Relaxed structures: Cs2GeAs2

The amount of Ba in Cs2GeAs2 was varied, by putting it in place of one Cs atom in cells of 20 and 10 atoms. In each cell the atoms and the lattice relaxed.

Ba substituting for Cs in Cs2GeAs2 (Ibam), 12.5% Ba, spin-polarized, relaxed in r2SCAN:
20
Lattice="3.8767 -7.3199 -3.402 -3.6871 -7.1584 3.2684 -7.5599 0.0384 -6.6648" pbc="T T T"
Ge -3.652 -7.237 -8.381
Cs -6.241 -5.119 -6.77
As -2.492 -5.634 -6.696
As -6.204 -1.347 -6.676
As -5.004 -8.601 -6.601
Ge -3.699 -7.132 -5.095
Cs -2.348 -12.426 -3.468
Cs -8.729 -4.977 -3.463
Cs 1.362 -9.448 -3.377
Ba -5.937 -9.206 -3.413
As -2.562 -8.6 -3.414
As -5.01 -5.921 -3.367
Cs -1.13 -5.176 -3.337
Cs -5.117 -2.036 -3.321
Ge -3.693 -7.211 -1.711
As -1.024 -13.178 -0.209
Cs -1.171 -9.402 -0.105
As -4.966 -8.598 -0.107
As -2.435 -5.902 -0.076
Ge -3.651 -7.25 1.601

Ba substituting for Cs in Cs2GeAs2 (Ibam), 12.5% Ba, spin-polarized, relaxed in PBEsol:
20
Lattice="3.7913 -7.205 -3.3273 -3.6343 -7.0893 3.2572 -7.4428 0.0511 -6.6034" pbc="T T T"
Ge -3.624 -7.12 -8.263
Cs -6.146 -5.035 -6.667
As -2.441 -5.57 -6.625
As -6.093 -1.316 -6.578
As -4.947 -8.476 -6.545
Ge -3.645 -7.031 -5.009
Cs -2.319 -12.273 -3.359
Ba -5.845 -9.061 -3.361
As -2.508 -8.517 -3.359
Cs -8.62 -4.926 -3.392
Cs 1.329 -9.297 -3.325
As -4.972 -5.815 -3.308
Cs -1.163 -5.098 -3.282
Cs -5.034 -2.023 -3.283
Ge -3.644 -7.117 -1.662
As -1.069 -12.988 -0.113
Cs -1.188 -9.261 -0.052
As -4.95 -8.537 -0.108
As -2.366 -5.796 -0.043
Ge -3.613 -7.172 1.599

Ba substituting for Cs in Cs2GeAs2 (Ibam), 25% Ba, relaxed in r2SCAN:
10
Lattice="0 0 -6.6345 -7.5937 0.2141 0 -3.9978 7.2512 -3.3173" pbc="T T T"
As -1.346 1.261 -6.635
Cs -4.987 2.225 -6.635
Cs -9.124 5.3 -6.635
As -5.41 5.85 -6.635
Ge -7.599 0.259 -4.933
As -6.359 1.738 -3.317
Cs -2.586 2.09 -3.317
Ba -6.164 5.224 -3.317
As -10.38 6.084 -3.317
Ge -7.599 0.259 -1.702

Ba substituting for Cs in Cs2GeAs2 (Ibam), 25% Ba, relaxed in PBEsol:
10
Lattice="0 0 -6.5674 -7.4239 0.1921 0 -3.8902 7.1546 -3.2837" pbc="T T T"
As -1.344 1.261 -6.567
Cs -4.9 2.189 -6.567
Cs -8.914 5.205 -6.567
As -5.29 5.756 -6.567
Ge -7.418 0.231 -4.882
As -6.179 1.717 -3.284
Cs -2.514 2.058 -3.284
Ba -6.036 5.168 -3.284
As -10.09 5.954 -3.284
Ge -7.418 0.231 -1.686
